Relaxed structures from a DFT study of these cases:
- S in place of one Si atom in the top plane of the Si-terminated TaSi2(10-12) surface
- S in place of one Si atom 0.4 Å below the Si-terminated TaSi2(10-12) surface
- S in place of one Si atom 1.9 Å below the Si-terminated TaSi2(10-12) surface
- S in place of one Si atom 4.2 Å below the Si-terminated TaSi2(10-12) surface

They can include metastable forms, forms that only their symmetry keeps from distorting, and reference structures, such as a clean host or a free molecule. Many lattices were held, and may come from another functional. Learned potentials proposed many of the starting structures, and made any amorphous part.

A slab (1 S, 51 Si and 24 Ta atoms), relaxed in rev-vdW-DF2 with the first 24 atoms held:
76
Lattice="9.6002 0 0 0 10.607 0 0 0 23.9" pbc="T T F"
Si 1.147 6.573 5.538
Si 5.947 6.573 5.538
Si 3.547 10.157 5.5
Si 8.347 10.157 5.5
Si 2.4 2.47 5.988
Si 7.2 2.47 5.988
Si 3.654 5.536 6.361
Si 8.454 5.536 6.361
Ta 1.2 9.047 6.38
Ta 6 9.047 6.38
Ta 0 1.433 6.81
Ta 4.8 1.433 6.81
Ta 1.2 4.425 7.24
Ta 6 4.425 7.24
Si 3.654 7.937 7.259
Si 8.454 7.937 7.259
Si 2.4 0.395 7.632
Si 7.2 0.395 7.632
Si 3.547 3.315 8.12
Si 8.347 3.315 8.12
Si 1.147 6.899 8.082
Si 5.947 6.899 8.082
Si 0 9.819 8.569
Si 4.8 9.819 8.569
Si 1.254 2.265 8.925
Si 6.053 2.264 8.927
Ta 3.589 5.788 8.987
Ta 8.389 5.785 8.973
Ta 2.391 8.769 9.413
Ta 7.19 8.769 9.416
Ta 3.598 1.165 9.831
Ta 8.4 1.162 9.831
Si 1.248 4.672 9.823
Si 6.038 4.676 9.827
Si 4.791 7.748 10.219
Si 9.596 7.746 10.225
Si 1.135 0.055 10.708
Si 5.936 0.058 10.711
Si 8.346 3.647 10.681
Si 3.545 3.652 10.708
Si 7.188 6.569 11.147
Si 2.377 6.57 11.167
Ta 1.203 2.548 11.536
Ta 5.994 2.539 11.548
Si 3.652 9.636 11.556
Si 8.461 9.641 11.55
Ta 0.004 5.542 11.963
Ta 4.802 5.565 11.982
Si 3.634 1.448 12.447
Si 8.479 1.458 12.438
Ta 1.189 8.51 12.43
Ta 5.984 8.519 12.401
Si 7.185 4.506 12.78
Si 2.377 4.496 12.853
Si 1.173 0.384 13.284
Si 5.952 0.364 13.306
Si 3.528 7.43 13.303
Si 8.336 7.418 13.27
Si 4.817 3.274 13.768
Si 9.596 3.303 13.78
Ta 3.575 9.889 14.139
Ta 8.348 9.897 14.12
Si 1.201 6.396 14.249
Si 6.036 6.459 14.288
Ta 7.191 2.288 14.483
Ta 2.389 2.336 14.602
Ta 8.399 5.291 14.872
Ta 3.652 5.23 14.955
Si 6.014 8.937 15.049
Si 1.18 9.066 15.076
Si 0.143 1.129 15.378
Si 4.919 1.191 15.362
Si 6.085 4.37 15.671
Si 3.971 7.678 15.705
Si 8.787 7.7 15.662
S 2.633 3.727 16.523

A slab (1 S, 51 Si and 24 Ta atoms), relaxed in rev-vdW-DF2 with the first 24 atoms held:
76
Lattice="9.6002 0 0 0 10.607 0 0 0 23.9" pbc="T T F"
Si 1.147 6.573 5.538
Si 5.947 6.573 5.538
Si 3.547 10.157 5.5
Si 8.347 10.157 5.5
Si 2.4 2.47 5.988
Si 7.2 2.47 5.988
Si 3.654 5.536 6.361
Si 8.454 5.536 6.361
Ta 1.2 9.047 6.38
Ta 6 9.047 6.38
Ta 0 1.433 6.81
Ta 4.8 1.433 6.81
Ta 1.2 4.425 7.24
Ta 6 4.425 7.24
Si 3.654 7.937 7.259
Si 8.454 7.937 7.259
Si 2.4 0.395 7.632
Si 7.2 0.395 7.632
Si 3.547 3.315 8.12
Si 8.347 3.315 8.12
Si 1.147 6.899 8.082
Si 5.947 6.899 8.082
Si 0 9.819 8.569
Si 4.8 9.819 8.569
Si 1.253 2.263 8.936
Si 6.056 2.267 8.932
Ta 3.586 5.786 8.975
Ta 8.389 5.787 8.976
Ta 2.389 8.768 9.418
Ta 7.186 8.775 9.408
Ta 3.594 1.166 9.83
Ta 8.397 1.163 9.835
Si 1.241 4.669 9.83
Si 6.046 4.675 9.824
Si 4.792 7.752 10.213
Si 9.585 7.751 10.207
Si 1.142 0.057 10.721
Si 5.929 0.058 10.722
Si 3.549 3.653 10.692
Si 8.348 3.657 10.698
Si 2.385 6.562 11.145
Si 7.18 6.573 11.147
Ta 1.213 2.535 11.577
Ta 5.995 2.55 11.554
Si 3.649 9.639 11.55
Si 8.437 9.624 11.554
Ta 0.005 5.577 11.972
Ta 4.808 5.568 11.966
Si 3.666 1.44 12.436
Si 8.443 1.43 12.414
Ta 1.182 8.508 12.383
Ta 5.981 8.526 12.407
Si 2.387 4.528 12.783
Si 7.173 4.527 12.784
Si 1.171 0.343 13.324
Si 3.535 7.424 13.264
Si 8.329 7.428 13.272
Si 5.973 0.368 13.358
Si -0.001 3.331 13.769
Si 4.776 3.282 13.805
Ta 3.556 9.888 14.129
Ta 8.404 9.912 14.136
Si 1.192 6.429 14.309
Si 5.984 6.439 14.296
Ta 2.381 2.306 14.488
Ta 7.21 2.326 14.491
Ta 3.6 5.268 14.908
Ta 8.392 5.265 14.917
Si 1.242 8.834 15.027
Si 6.014 8.934 15.051
Si 4.853 1.29 15.357
S 9.305 1.273 15.468
Si 1.18 4.376 15.708
Si 5.966 4.36 15.703
Si 3.884 7.699 15.674
Si 8.679 7.711 15.676

A slab (1 S, 51 Si and 24 Ta atoms), relaxed in rev-vdW-DF2 with the first 24 atoms held:
76
Lattice="9.6002 0 0 0 10.607 0 0 0 23.9" pbc="T T F"
Si 1.147 6.573 5.538
Si 5.947 6.573 5.538
Si 3.547 10.157 5.5
Si 8.347 10.157 5.5
Si 2.4 2.47 5.988
Si 7.2 2.47 5.988
Si 3.654 5.536 6.361
Si 8.454 5.536 6.361
Ta 1.2 9.047 6.38
Ta 6 9.047 6.38
Ta 0 1.433 6.81
Ta 4.8 1.433 6.81
Ta 1.2 4.425 7.24
Ta 6 4.425 7.24
Si 3.654 7.937 7.259
Si 8.454 7.937 7.259
Si 2.4 0.395 7.632
Si 7.2 0.395 7.632
Si 3.547 3.315 8.12
Si 8.347 3.315 8.12
Si 1.147 6.899 8.082
Si 5.947 6.899 8.082
Si 0 9.819 8.569
Si 4.8 9.819 8.569
Si 6.051 2.262 8.931
Si 1.25 2.269 8.955
Ta 3.594 5.784 8.979
Ta 8.393 5.785 8.977
Ta 2.387 8.779 9.409
Ta 7.187 8.775 9.405
Ta 3.593 1.16 9.831
Ta 8.388 1.156 9.826
Si 1.25 4.677 9.822
Si 6.039 4.671 9.827
Si 4.787 7.759 10.209
Si 9.597 7.754 10.212
Si 5.928 0.048 10.726
Si 1.14 0.076 10.712
Si 3.547 3.641 10.698
Si 8.364 3.642 10.707
Si 2.382 6.583 11.138
Si 7.176 6.578 11.139
Ta 6.013 2.528 11.559
Ta 1.176 2.564 11.632
Si 3.646 9.635 11.562
Si 8.438 9.606 11.553
Ta 0 5.6 11.92
Ta 4.796 5.567 11.966
Si 3.676 1.433 12.44
Si 8.42 1.353 12.4
Ta 1.173 8.516 12.422
Ta 5.967 8.506 12.407
Si 7.169 4.523 12.746
Si 2.396 4.553 12.772
Si 1.171 0.347 13.3
Si 3.514 7.418 13.282
Si 8.316 7.404 13.28
Si 5.954 0.345 13.372
Si 4.799 3.25 13.83
S 0.003 3.175 14.008
Ta 3.572 9.876 14.147
Ta 8.375 9.869 14.134
Si 1.193 6.411 14.248
Si 6.001 6.419 14.284
Ta 2.36 2.301 14.47
Ta 7.215 2.304 14.466
Ta 8.444 5.189 14.85
Ta 3.617 5.25 14.922
Si 6.026 8.907 15.062
Si 1.179 8.977 15.097
Si 4.872 1.268 15.368
Si 0.248 0.986 15.472
Si 6.016 4.357 15.695
Si 8.825 7.613 15.674
Si 3.949 7.675 15.679
Si 1.25 4.462 15.798

A slab (1 S, 51 Si and 24 Ta atoms), relaxed in rev-vdW-DF2 with the first 24 atoms held:
76
Lattice="9.6002 0 0 0 10.607 0 0 0 23.9" pbc="T T F"
Si 1.147 6.573 5.538
Si 5.947 6.573 5.538
Si 3.547 10.157 5.5
Si 8.347 10.157 5.5
Si 2.4 2.47 5.988
Si 7.2 2.47 5.988
Si 3.654 5.536 6.361
Si 8.454 5.536 6.361
Ta 1.2 9.047 6.38
Ta 6 9.047 6.38
Ta 0 1.433 6.81
Ta 4.8 1.433 6.81
Ta 1.2 4.425 7.24
Ta 6 4.425 7.24
Si 3.654 7.937 7.259
Si 8.454 7.937 7.259
Si 2.4 0.395 7.632
Si 7.2 0.395 7.632
Si 3.547 3.315 8.12
Si 8.347 3.315 8.12
Si 1.147 6.899 8.082
Si 5.947 6.899 8.082
Si 0 9.819 8.569
Si 4.8 9.819 8.569
Si 1.252 2.274 8.925
Si 6.06 2.266 8.931
Ta 3.587 5.787 8.98
Ta 8.373 5.779 8.975
Ta 2.385 8.765 9.42
Ta 7.207 8.78 9.467
Ta 3.595 1.168 9.828
Si 1.244 4.676 9.824
Si 6.027 4.67 9.829
Ta 8.386 1.131 9.857
Si 0.042 7.674 10.161
Si 4.782 7.753 10.213
Si 1.212 0.104 10.686
Si 5.877 0.076 10.716
Si 3.542 3.653 10.698
Si 8.34 3.655 10.684
Si 7.166 6.549 11.158
Si 2.38 6.572 11.168
S 8.481 9.661 11.52
Ta 5.997 2.548 11.564
Ta 1.181 2.554 11.553
Si 3.635 9.634 11.56
Ta 4.791 5.576 11.973
Ta 9.594 5.576 11.963
Si 3.656 1.448 12.437
Ta 1.12 8.542 12.382
Ta 5.969 8.523 12.393
Si 8.464 1.568 12.467
Si 2.367 4.523 12.797
Si 7.169 4.522 12.804
Si 1.162 0.372 13.341
Si 3.503 7.423 13.28
Si 8.288 7.362 13.305
Si 5.93 0.373 13.364
Si 4.782 3.286 13.82
Si 9.593 3.309 13.841
Ta 8.363 9.866 14.005
Ta 3.56 9.877 14.132
Si 1.167 6.436 14.295
Si 5.959 6.434 14.311
Ta 2.372 2.31 14.495
Ta 7.175 2.308 14.52
Ta 3.58 5.268 14.928
Ta 8.379 5.272 14.939
Si 1.168 8.919 15.03
Si 6.006 8.899 15.035
Si 0.03 1.252 15.338
Si 4.826 1.283 15.367
Si 1.164 4.377 15.732
Si 5.953 4.365 15.724
Si 3.867 7.699 15.685
Si 8.699 7.719 15.692
